Relaxed structures: Pnma Ni2Ge(001) on F-43m BP(110)

3 cells of Ni2Ge(001) on 4 of BP(110), with [1-10] along [1-10]; the film is strained by +3.4% and −2.4% in the plane and +0.1% along its normal. The learned potential PET-MAD placed the film on the substrate, for up to three pairs of terminations. DFT then relaxed up to 6 Å on each side of the interface, with the rest of the substrate held and the rest of the film rigid, and the same atoms of each slab alone.

The interface (56 B, 24 Ge, 48 Ni and 56 P atoms), relaxed in r2SCAN+rVV10:
184
Lattice="6.4021 0 0 0 9.0539 0 0 0 50.4" pbc="T T F"
P 0.001 1.087 7.353
P 3.201 1.087 7.353
P 0.001 5.614 7.353
P 3.201 5.614 7.353
B 1.602 2.029 7.823
B 4.803 2.029 7.823
B 1.602 6.556 7.823
B 4.803 6.556 7.823
B 0 0.004 9.071
B 3.201 0.004 9.071
P 1.601 3.427 9.094
P 4.802 3.427 9.094
B 0 4.531 9.071
B 3.201 4.531 9.071
P 1.601 7.954 9.094
P 4.802 7.954 9.094
P 0.001 1.128 10.691
P 3.202 1.128 10.691
B 1.602 2.262 10.704
B 4.803 2.262 10.704
P 0.001 5.655 10.691
P 3.202 5.655 10.691
B 1.602 6.789 10.704
B 4.803 6.789 10.704
B 0 0 12.298
B 3.201 0 12.298
P 1.601 3.395 12.298
P 4.802 3.395 12.298
B 0 4.527 12.298
B 3.201 4.527 12.298
P 1.601 7.922 12.298
P 4.802 7.922 12.298
P 0 1.132 13.898
P 3.201 1.132 13.898
B 1.601 2.264 13.898
B 4.802 2.264 13.898
P 0 5.659 13.898
P 3.201 5.659 13.898
B 1.601 6.79 13.898
B 4.802 6.79 13.898
B 0 0 15.499
B 3.201 0 15.499
P 1.601 3.395 15.499
P 4.802 3.395 15.499
B 0 4.527 15.499
B 3.201 4.527 15.499
P 1.601 7.922 15.499
P 4.802 7.922 15.499
P 0 1.132 17.099
P 3.201 1.132 17.099
B 1.601 2.264 17.099
B 4.802 2.264 17.099
P 0 5.659 17.099
P 3.201 5.659 17.099
B 1.601 6.79 17.099
B 4.802 6.79 17.099
B 0 0 18.7
B 3.201 0 18.7
P 1.601 3.395 18.7
P 4.802 3.395 18.7
B 0 4.527 18.7
B 3.201 4.527 18.7
P 1.601 7.922 18.7
P 4.802 7.922 18.7
P 0 1.132 20.3
P 3.201 1.132 20.3
B 1.601 2.264 20.3
B 4.802 2.264 20.3
P 0 5.659 20.3
P 3.201 5.659 20.3
B 1.601 6.79 20.3
B 4.802 6.79 20.3
B 0 0 21.901
B 3.201 0 21.901
P 1.601 3.395 21.901
P 4.802 3.395 21.901
B 0 4.527 21.901
B 3.201 4.527 21.901
P 1.601 7.922 21.901
P 4.802 7.922 21.901
P 3.201 1.134 23.502
P 6.4 1.132 23.509
B 1.6 2.261 23.51
B 4.799 2.264 23.494
P 0.001 5.658 23.495
P 3.197 5.658 23.508
B 1.601 6.791 23.495
B 4.799 6.791 23.501
B 3.2 0.005 25.101
P 1.597 3.387 25.125
P 4.795 3.401 25.086
B 0 4.517 25.083
B 3.193 4.526 25.117
P 1.603 7.928 25.091
P 4.797 7.923 25.103
B 6.401 9.05 25.111
P 3.22 1.147 26.714
P 6.374 1.12 26.732
B 1.574 2.232 26.734
B 4.801 2.261 26.661
P 0.003 5.665 26.66
P 3.207 5.658 26.741
B 1.593 6.769 26.67
B 4.807 6.771 26.678
B 3.215 4.421 28.23
B 6.39 4.583 28.232
P 1.577 8.014 28.171
B 3.23 9.003 28.201
P 4.894 3.384 28.266
P 4.886 7.784 28.347
B 6.323 0.045 28.371
P 1.598 3.373 28.38
Ni 3.16 7.668 29.708
Ni 5.609 1.83 29.77
Ni 1.177 4.99 29.829
Ni 5.252 6.146 30.039
Ni 1.111 0.255 30.068
Ni 3.651 3.852 30.135
Ge 3.396 1.062 30.198
Ni 1.547 2.572 30.477
Ge 0.971 7.145 30.761
Ge 5.801 3.889 31.02
Ni 5.248 8.683 30.965
Ni 2.977 5.888 31.272
Ni 4.487 2.185 32.011
Ni 2.681 8.515 31.975
Ge 0.216 1.11 32.143
Ni 0.601 5.399 32.199
Ge 2.44 3.902 32.264
Ge 4.548 7.042 32.384
Ni 4.585 4.723 33.011
Ni 0.326 7.844 33.02
Ni 2.288 1.706 33.066
Ni 0.258 3.209 33.563
Ni 4.54 0.19 33.65
Ni 2.448 6.314 33.741
Ge 4.49 2.515 34.312
Ge 2.324 8.602 34.293
Ge 0.252 5.512 34.39
Ni 0.377 0.897 34.618
Ni 2.545 3.875 34.64
Ni 4.749 6.877 34.694
Ni 2.891 1.393 35.574
Ni 5.025 4.411 35.574
Ni 0.757 7.429 35.574
Ge 0.985 2.727 35.952
Ge 3.119 5.745 35.952
Ge 5.253 8.763 35.952
Ni 5.194 2.025 36.591
Ni 0.926 5.043 36.591
Ni 3.06 8.061 36.591
Ni 0.927 0.516 37.251
Ni 3.061 3.534 37.251
Ni 5.195 6.553 37.251
Ge 3.118 1.219 37.892
Ge 5.252 4.237 37.892
Ge 0.984 7.255 37.892
Ni 0.747 2.9 38.253
Ni 2.881 5.918 38.253
Ni 5.015 8.936 38.253
Ni 4.704 2.361 39.178
Ni 0.436 5.379 39.178
Ni 2.57 8.397 39.178
Ge 0.225 1.005 39.544
Ge 2.359 4.023 39.544
Ge 4.493 7.041 39.544
Ni 2.412 1.722 40.172
Ni 4.546 4.74 40.172
Ni 0.278 7.758 40.172
Ni 4.568 0.198 40.749
Ni 0.299 3.216 40.749
Ni 2.433 6.234 40.749
Ge 4.595 2.441 41.553
Ge 0.327 5.458 41.553
Ge 2.461 8.476 41.553
Ni 0.501 0.81 41.88
Ni 2.635 3.828 41.88
Ni 4.769 6.846 41.88
Ni 2.903 1.374 42.634
Ni 5.037 4.392 42.634
Ni 0.769 7.41 42.634
Ge 0.873 2.811 43.086
Ge 3.007 5.829 43.086
Ge 5.141 8.847 43.086

The strained slab of Pnma Ni2Ge(001) alone (24 Ge and 48 Ni atoms), relaxed in r2SCAN+rVV10:
72
Lattice="6.4021 0 0 0 9.0539 0 0 0 26.88" pbc="T T F"
Ni 5.334 1.935 6.789
Ni 1.066 4.953 6.789
Ni 3.2 7.971 6.789
Ni 0.928 0.522 7.262
Ni 3.062 3.54 7.262
Ni 5.196 6.558 7.262
Ge 3.152 1.213 7.415
Ge 5.286 4.231 7.415
Ge 1.018 7.249 7.415
Ni 0.77 2.896 8.082
Ni 2.904 5.914 8.082
Ni 5.038 8.932 8.082
Ni 4.662 2.407 9.021
Ni 0.393 5.425 9.021
Ni 2.527 8.443 9.021
Ge 0.187 1.046 9.377
Ge 2.321 4.064 9.377
Ge 4.455 7.082 9.377
Ni 2.396 1.749 10.022
Ni 4.53 4.767 10.022
Ni 0.262 7.785 10.022
Ni 4.527 0.244 10.649
Ni 0.259 3.262 10.649
Ni 2.393 6.28 10.649
Ge 4.442 2.57 11.304
Ge 0.174 5.588 11.304
Ge 2.308 8.605 11.304
Ni 0.396 0.896 11.694
Ni 2.53 3.914 11.694
Ni 4.664 6.932 11.694
Ni 2.846 1.436 12.574
Ni 4.98 4.454 12.574
Ni 0.712 7.472 12.574
Ge 0.94 2.771 12.953
Ge 3.074 5.789 12.953
Ge 5.208 8.807 12.953
Ni 5.149 2.069 13.591
Ni 0.881 5.087 13.591
Ni 3.015 8.105 13.591
Ni 0.881 0.56 14.251
Ni 3.015 3.578 14.251
Ni 5.149 6.596 14.251
Ge 3.073 1.262 14.892
Ge 5.207 4.28 14.892
Ge 0.939 7.298 14.892
Ni 0.702 2.944 15.253
Ni 2.836 5.962 15.253
Ni 4.97 8.98 15.253
Ni 4.659 2.405 16.178
Ni 0.391 5.423 16.178
Ni 2.525 8.441 16.178
Ge 0.179 1.049 16.545
Ge 2.313 4.067 16.545
Ge 4.447 7.085 16.545
Ni 2.366 1.766 17.172
Ni 4.501 4.784 17.172
Ni 0.233 7.802 17.172
Ni 4.522 0.242 17.749
Ni 0.254 3.26 17.749
Ni 2.388 6.278 17.749
Ge 4.55 2.484 18.553
Ge 0.282 5.502 18.553
Ge 2.416 8.52 18.553
Ni 0.456 0.853 18.881
Ni 2.59 3.871 18.881
Ni 4.724 6.889 18.881
Ni 2.857 1.418 19.635
Ni 4.991 4.436 19.635
Ni 0.723 7.454 19.635
Ge 0.828 2.854 20.087
Ge 2.962 5.872 20.087
Ge 5.096 8.89 20.087

The interface (56 B, 24 Ge, 48 Ni and 56 P atoms), relaxed in r2SCAN+rVV10:
184
Lattice="6.4021 0 0 0 9.0539 0 0 0 50.4" pbc="T T F"
P 0.001 1.087 7.371
P 3.201 1.087 7.371
P 0.001 5.614 7.371
P 3.201 5.614 7.371
B 1.602 2.029 7.842
B 4.803 2.029 7.842
B 1.602 6.556 7.842
B 4.803 6.556 7.842
B 0 0.004 9.09
B 3.201 0.004 9.09
P 1.601 3.427 9.113
P 4.802 3.427 9.113
B 0 4.531 9.09
B 3.201 4.531 9.09
P 1.601 7.954 9.113
P 4.802 7.954 9.113
P 0.001 1.128 10.71
P 3.202 1.128 10.71
B 1.602 2.262 10.723
B 4.803 2.262 10.723
P 0.001 5.655 10.71
P 3.202 5.655 10.71
B 1.602 6.789 10.723
B 4.803 6.789 10.723
B 0 0 12.317
B 3.201 0 12.317
P 1.601 3.395 12.317
P 4.802 3.395 12.317
B 0 4.527 12.317
B 3.201 4.527 12.317
P 1.601 7.922 12.317
P 4.802 7.922 12.317
P 0 1.132 13.917
P 3.201 1.132 13.917
B 1.601 2.264 13.917
B 4.802 2.264 13.917
P 0 5.659 13.917
P 3.201 5.659 13.917
B 1.601 6.79 13.917
B 4.802 6.79 13.917
B 0 0 15.518
B 3.201 0 15.518
P 1.601 3.395 15.518
P 4.802 3.395 15.518
B 0 4.527 15.518
B 3.201 4.527 15.518
P 1.601 7.922 15.518
P 4.802 7.922 15.518
P 0 1.132 17.118
P 3.201 1.132 17.118
B 1.601 2.264 17.118
B 4.802 2.264 17.118
P 0 5.659 17.118
P 3.201 5.659 17.118
B 1.601 6.79 17.118
B 4.802 6.79 17.118
B 0 0 18.719
B 3.201 0 18.719
P 1.601 3.395 18.719
P 4.802 3.395 18.719
B 0 4.527 18.719
B 3.201 4.527 18.719
P 1.601 7.922 18.719
P 4.802 7.922 18.719
P 0 1.132 20.319
P 3.201 1.132 20.319
B 1.601 2.264 20.319
B 4.802 2.264 20.319
P 0 5.659 20.319
P 3.201 5.659 20.319
B 1.601 6.79 20.319
B 4.802 6.79 20.319
B 0 0 21.92
B 3.201 0 21.92
P 1.601 3.395 21.92
P 4.802 3.395 21.92
B 0 4.527 21.92
B 3.201 4.527 21.92
P 1.601 7.922 21.92
P 4.802 7.922 21.92
P 0.004 1.13 23.534
P 3.201 1.132 23.511
B 1.601 2.27 23.532
B 4.806 2.262 23.505
P 0 5.657 23.524
P 3.204 5.656 23.529
B 1.598 6.779 23.505
B 4.805 6.789 23.534
P 4.813 3.395 25.097
B 0.001 4.54 25.138
B 3.216 4.529 25.142
P 1.597 7.901 25.094
B 0.01 9.04 25.141
B 3.187 9.027 25.081
P 1.604 3.409 25.151
P 4.802 7.921 25.151
B 4.798 2.178 26.608
P 3.193 1.102 26.65
B 1.612 2.241 26.734
B 1.618 6.789 26.697
P 0.024 1.111 26.766
P 3.216 5.669 26.762
P 6.393 5.698 26.774
B 4.793 6.822 26.791
B 6.357 4.333 28.103
P 4.746 3.264 28.197
B 3.233 0.075 28.274
B 3.189 4.518 28.349
P 1.685 7.942 28.258
B 0.028 0.031 28.433
P 1.616 3.4 28.365
P 4.798 7.965 28.469
Ni 4.654 1.156 29.462
Ni 2.569 6.213 29.723
Ni 6.212 3.303 29.831
Ge 2.468 1.415 30.068
Ge 4.442 4.844 30.29
Ge 0.647 7.357 30.359
Ni 0.336 0.708 30.615
Ni 4.758 7.173 30.559
Ni 2.221 3.788 30.677
Ni 4.473 2.558 31.52
Ni 0.141 5.323 31.531
Ni 2.397 8.392 31.616
Ge 4.572 0.182 31.863
Ge 0.349 3.007 32.071
Ge 2.392 6.08 32.069
Ni 2.254 1.705 32.423
Ni 0.004 7.814 32.534
Ni 4.279 4.797 32.593
Ni 6.11 1.202 33.326
Ni 1.889 4.209 33.344
Ni 4.01 7.292 33.282
Ge 3.777 2.856 33.767
Ge 5.896 5.937 33.771
Ge 1.617 8.946 33.767
Ni 3.847 0.548 34.338
Ni 5.981 3.6 34.349
Ni 1.715 6.621 34.361
Ni 1.7 2.089 35.031
Ni 3.826 5.114 35.073
Ni 5.958 8.131 35.065
Ge 5.919 1.374 35.669
Ge 1.651 4.392 35.669
Ge 3.785 7.41 35.669
Ni 4.015 2.707 36.048
Ni 6.149 5.725 36.048
Ni 1.881 8.743 36.048
Ni 4.325 0.241 36.938
Ni 0.057 3.259 36.938
Ni 2.191 6.277 36.938
Ge 2.42 1.576 37.316
Ge 4.553 4.594 37.316
Ge 0.285 7.612 37.316
Ni 0.226 0.874 37.955
Ni 2.36 3.892 37.955
Ni 4.494 6.91 37.955
Ni 4.51 2.369 38.565
Ni 0.242 5.387 38.565
Ni 2.376 8.405 38.565
Ge 4.542 0.082 39.292
Ge 0.274 3.1 39.292
Ge 2.408 6.118 39.292
Ni 2.183 1.751 39.606
Ni 4.317 4.769 39.606
Ni 0.049 7.787 39.606
Ni 6.154 1.206 40.54
Ni 1.886 4.224 40.54
Ni 4.02 7.242 40.54
Ge 3.853 2.833 40.833
Ge 5.987 5.851 40.833
Ge 1.719 8.869 40.833
Ni 3.917 0.525 41.723
Ni 6.051 3.544 41.723
Ni 1.783 6.561 41.723
Ni 1.747 2.06 42.079
Ni 3.881 5.078 42.079
Ni 6.016 8.096 42.079
Ge 6.022 1.302 42.941
Ge 1.754 4.32 42.941
Ge 3.888 7.338 42.941
Ni 4.035 2.709 43.043
Ni 6.169 5.726 43.043
Ni 1.901 8.745 43.043

The strained slab of Pnma Ni2Ge(001) alone (24 Ge and 48 Ni atoms), relaxed in r2SCAN+rVV10:
72
Lattice="6.4021 0 0 0 9.0539 0 0 0 26.88" pbc="T T F"
Ni 4.274 0.247 6.897
Ni 0.007 3.265 6.897
Ni 2.145 6.28 6.897
Ge 2.296 1.649 6.992
Ge 4.431 4.668 6.992
Ge 0.166 7.683 6.993
Ni 0.145 0.906 7.837
Ni 2.279 3.924 7.838
Ni 4.415 6.943 7.837
Ni 4.37 2.447 8.197
Ni 0.103 5.464 8.199
Ni 2.237 8.482 8.199
Ge 4.472 0.114 9.101
Ge 0.201 3.13 9.102
Ge 2.337 6.148 9.102
Ni 2.177 1.733 9.408
Ni 4.312 4.751 9.408
Ni 0.044 7.769 9.409
Ni 6.154 1.186 10.318
Ni 1.883 4.205 10.317
Ni 4.018 7.224 10.318
Ge 3.791 2.857 10.654
Ge 5.926 5.874 10.654
Ge 1.66 8.891 10.654
Ni 3.825 0.572 11.341
Ni 5.957 3.588 11.341
Ni 1.69 6.606 11.341
Ni 1.71 2.064 12
Ni 3.844 5.082 12
Ni 5.978 8.1 12
Ge 5.925 1.352 12.621
Ge 1.657 4.37 12.621
Ge 3.791 7.388 12.621
Ni 4.021 2.685 13
Ni 6.155 5.703 13
Ni 1.887 8.721 13
Ni 4.332 0.22 13.89
Ni 0.064 3.238 13.89
Ni 2.198 6.256 13.89
Ge 2.426 1.554 14.268
Ge 4.56 4.572 14.268
Ge 0.292 7.59 14.268
Ni 0.233 0.853 14.907
Ni 2.367 3.87 14.907
Ni 4.501 6.888 14.907
Ni 4.516 2.347 15.517
Ni 0.249 5.365 15.517
Ni 2.382 8.383 15.517
Ge 4.548 0.061 16.245
Ge 0.28 3.079 16.245
Ge 2.414 6.097 16.245
Ni 2.19 1.73 16.558
Ni 4.324 4.748 16.558
Ni 0.056 7.766 16.558
Ni 6.16 1.184 17.492
Ni 1.892 4.202 17.492
Ni 4.026 7.22 17.492
Ge 3.859 2.812 17.785
Ge 5.993 5.83 17.785
Ge 1.725 8.848 17.785
Ni 3.924 0.504 18.676
Ni 6.058 3.522 18.676
Ni 1.79 6.54 18.676
Ni 1.754 2.039 19.032
Ni 3.888 5.057 19.032
Ni 6.022 8.075 19.032
Ge 6.029 1.281 19.893
Ge 1.761 4.299 19.893
Ge 3.895 7.317 19.893
Ni 4.041 2.687 19.995
Ni 6.175 5.705 19.995
Ni 1.907 8.723 19.995

The interface (56 B, 24 Ge, 48 Ni and 56 P atoms), relaxed in r2SCAN+rVV10:
184
Lattice="6.4021 0 0 0 9.0539 0 0 0 50.4" pbc="T T F"
P 0.001 1.087 7.24
P 3.201 1.087 7.24
P 0.001 5.614 7.24
P 3.201 5.614 7.24
B 1.602 2.029 7.711
B 4.803 2.029 7.711
B 1.602 6.556 7.711
B 4.803 6.556 7.711
B 0 0.004 8.959
B 3.201 0.004 8.959
P 1.601 3.427 8.981
P 4.802 3.427 8.981
B 0 4.531 8.959
B 3.201 4.531 8.959
P 1.601 7.954 8.981
P 4.802 7.954 8.981
P 0.001 1.128 10.579
P 3.202 1.128 10.579
B 1.602 2.262 10.592
B 4.803 2.262 10.592
P 0.001 5.655 10.579
P 3.202 5.655 10.579
B 1.602 6.789 10.592
B 4.803 6.789 10.592
B 0 0 12.185
B 3.201 0 12.185
P 1.601 3.395 12.185
P 4.802 3.395 12.185
B 0 4.527 12.185
B 3.201 4.527 12.185
P 1.601 7.922 12.185
P 4.802 7.922 12.185
P 0 1.132 13.786
P 3.201 1.132 13.786
B 1.601 2.264 13.786
B 4.802 2.264 13.786
P 0 5.659 13.786
P 3.201 5.659 13.786
B 1.601 6.79 13.786
B 4.802 6.79 13.786
B 0 0 15.386
B 3.201 0 15.386
P 1.601 3.395 15.386
P 4.802 3.395 15.386
B 0 4.527 15.386
B 3.201 4.527 15.386
P 1.601 7.922 15.386
P 4.802 7.922 15.386
P 0 1.132 16.987
P 3.201 1.132 16.987
B 1.601 2.264 16.987
B 4.802 2.264 16.987
P 0 5.659 16.987
P 3.201 5.659 16.987
B 1.601 6.79 16.987
B 4.802 6.79 16.987
B 0 0 18.587
B 3.201 0 18.587
P 1.601 3.395 18.587
P 4.802 3.395 18.587
B 0 4.527 18.587
B 3.201 4.527 18.587
P 1.601 7.922 18.587
P 4.802 7.922 18.587
P 0 1.132 20.188
P 3.201 1.132 20.188
B 1.601 2.264 20.188
B 4.802 2.264 20.188
P 0 5.659 20.188
P 3.201 5.659 20.188
B 1.601 6.79 20.188
B 4.802 6.79 20.188
B 0 0 21.788
B 3.201 0 21.788
P 1.601 3.395 21.788
P 4.802 3.395 21.788
B 0 4.527 21.788
B 3.201 4.527 21.788
P 1.601 7.922 21.788
P 4.802 7.922 21.788
P 0 1.136 23.398
P 3.204 1.132 23.38
B 1.603 2.264 23.395
B 4.802 2.267 23.393
P 0 5.654 23.386
P 3.202 5.658 23.396
B 1.597 6.786 23.377
B 4.806 6.788 23.394
B 0.002 0.009 25.008
P 1.602 3.392 25.007
P 4.8 3.398 25.003
B 0.002 4.524 24.983
B 3.2 4.524 25.001
P 1.599 7.925 24.964
P 4.812 7.925 25.005
B 3.205 9.042 24.961
P 3.204 1.124 26.537
B 1.615 6.77 26.534
P 6.388 1.161 26.642
B 4.776 2.246 26.594
B 1.62 2.256 26.615
P 0.009 5.654 26.582
P 3.213 5.665 26.609
B 4.818 6.763 26.595
B 0.004 4.405 28.04
P 1.604 7.996 28.036
B 3.222 0 28.093
B 6.358 8.965 28.111
P 1.642 3.404 28.226
P 4.738 3.386 28.202
B 3.216 4.596 28.227
P 4.746 7.882 28.245
Ge 3.247 1.166 29.804
Ge 6.08 4.732 30.008
Ni 3.738 5.774 30.015
Ge 1.63 6.955 30.056
Ni 5.95 8.58 30.112
Ni 1.567 2.635 30.308
Ni 4.51 3.011 30.508
Ni 1.712 0.101 31.211
Ge 6.25 1.524 31.327
Ni 6.176 6.473 31.339
Ge 2.507 4.398 31.428
Ge 4.208 7.662 31.487
Ni 4.113 0.859 32.024
Ni 0.105 3.857 32.114
Ni 2.174 6.777 32.268
Ni 2.063 2.285 32.797
Ni 4.337 5.389 32.772
Ni 6.318 8.414 32.867
Ge 4.292 3.061 33.184
Ge 2.147 0.035 33.468
Ge 0.116 6.021 33.536
Ni 6.161 1.727 33.73
Ni 2.035 4.657 33.74
Ni 4.061 7.773 33.829
Ni 3.732 1.274 34.649
Ni 5.817 4.14 34.656
Ni 1.661 7.214 34.727
Ge 3.541 5.854 35.047
Ge 1.357 2.857 35.05
Ge 5.607 8.951 35.084
Ni 1.426 0.565 35.699
Ni 3.56 3.583 35.699
Ni 5.694 6.601 35.699
Ni 5.693 2.073 36.357
Ni 1.425 5.091 36.357
Ni 3.559 8.109 36.357
Ge 3.499 1.372 36.997
Ge 5.633 4.39 36.997
Ge 1.365 7.408 36.997
Ni 1.595 2.705 37.376
Ni 3.729 5.723 37.376
Ni 5.863 8.741 37.376
Ni 1.906 0.24 38.267
Ni 4.04 3.258 38.267
Ni 6.174 6.276 38.267
Ge 6.397 1.578 38.65
Ge 2.129 4.596 38.65
Ge 4.263 7.614 38.65
Ni 4.189 0.879 39.307
Ni 6.323 3.897 39.307
Ni 2.055 6.915 39.307
Ni 2.039 2.401 39.939
Ni 4.173 5.419 39.939
Ni 6.307 8.437 39.939
Ge 2.127 0.075 40.568
Ge 4.261 3.093 40.568
Ge 6.395 6.111 40.568
Ni 6.157 1.752 40.933
Ni 1.889 4.77 40.933
Ni 4.023 7.788 40.933
Ni 3.646 1.265 41.887
Ni 5.78 4.283 41.887
Ni 1.512 7.301 41.887
Ge 1.275 2.942 42.526
Ge 3.409 5.96 42.526
Ge 5.543 8.978 42.526
Ni 1.345 0.63 42.661
Ni 3.479 3.648 42.661
Ni 5.613 6.666 42.661
Ni 5.492 2.226 43.163
Ni 1.224 5.244 43.163
Ni 3.358 8.262 43.163

The strained slab of Pnma Ni2Ge(001) alone (24 Ge and 48 Ni atoms), relaxed in r2SCAN+rVV10:
72
Lattice="6.4021 0 0 0 9.0539 0 0 0 26.88" pbc="T T F"
Ge 3.647 1.261 6.764
Ge 5.781 4.279 6.764
Ge 1.513 7.297 6.764
Ni 1.694 2.645 7.262
Ni 3.828 5.663 7.262
Ni 5.962 8.681 7.262
Ni 1.927 0.215 8.018
Ni 4.061 3.233 8.018
Ni 6.195 6.251 8.018
Ge 6.385 1.591 8.332
Ge 2.117 4.608 8.332
Ge 4.251 7.626 8.332
Ni 4.25 0.835 9.068
Ni 6.385 3.853 9.068
Ni 2.116 6.871 9.068
Ni 2.138 2.329 9.736
Ni 4.272 5.347 9.736
Ni 0.004 8.365 9.736
Ge 2.193 0.027 10.338
Ge 4.327 3.045 10.338
Ge 0.059 6.063 10.338
Ni 6.245 1.688 10.695
Ni 1.977 4.706 10.695
Ni 4.111 7.724 10.695
Ni 3.781 1.168 11.616
Ni 5.915 4.186 11.616
Ni 1.647 7.204 11.616
Ge 1.407 2.845 11.988
Ge 3.541 5.863 11.988
Ge 5.675 8.881 11.988
Ni 1.471 0.537 12.627
Ni 3.605 3.555 12.627
Ni 5.739 6.573 12.627
Ni 5.738 2.046 13.285
Ni 1.47 5.064 13.285
Ni 3.604 8.082 13.285
Ge 3.545 1.344 13.925
Ge 5.679 4.362 13.925
Ge 1.411 7.38 13.925
Ni 1.641 2.677 14.304
Ni 3.775 5.695 14.304
Ni 5.909 8.713 14.304
Ni 1.951 0.212 15.194
Ni 4.085 3.23 15.194
Ni 6.219 6.248 15.194
Ge 0.04 1.55 15.577
Ge 2.174 4.568 15.577
Ge 4.308 7.586 15.577
Ni 4.234 0.852 16.235
Ni 6.369 3.87 16.235
Ni 2.1 6.888 16.235
Ni 2.084 2.373 16.867
Ni 4.218 5.391 16.867
Ni 6.352 8.409 16.867
Ge 2.172 0.047 17.496
Ge 4.306 3.065 17.496
Ge 0.038 6.083 17.496
Ni 6.202 1.724 17.861
Ni 1.934 4.742 17.861
Ni 4.068 7.76 17.861
Ni 3.691 1.238 18.815
Ni 5.825 4.255 18.815
Ni 1.557 7.273 18.815
Ge 1.321 2.914 19.454
Ge 3.455 5.932 19.454
Ge 5.589 8.95 19.454
Ni 1.391 0.602 19.588
Ni 3.525 3.62 19.588
Ni 5.659 6.638 19.588
Ni 5.537 2.198 20.091
Ni 1.269 5.216 20.091
Ni 3.403 8.234 20.091
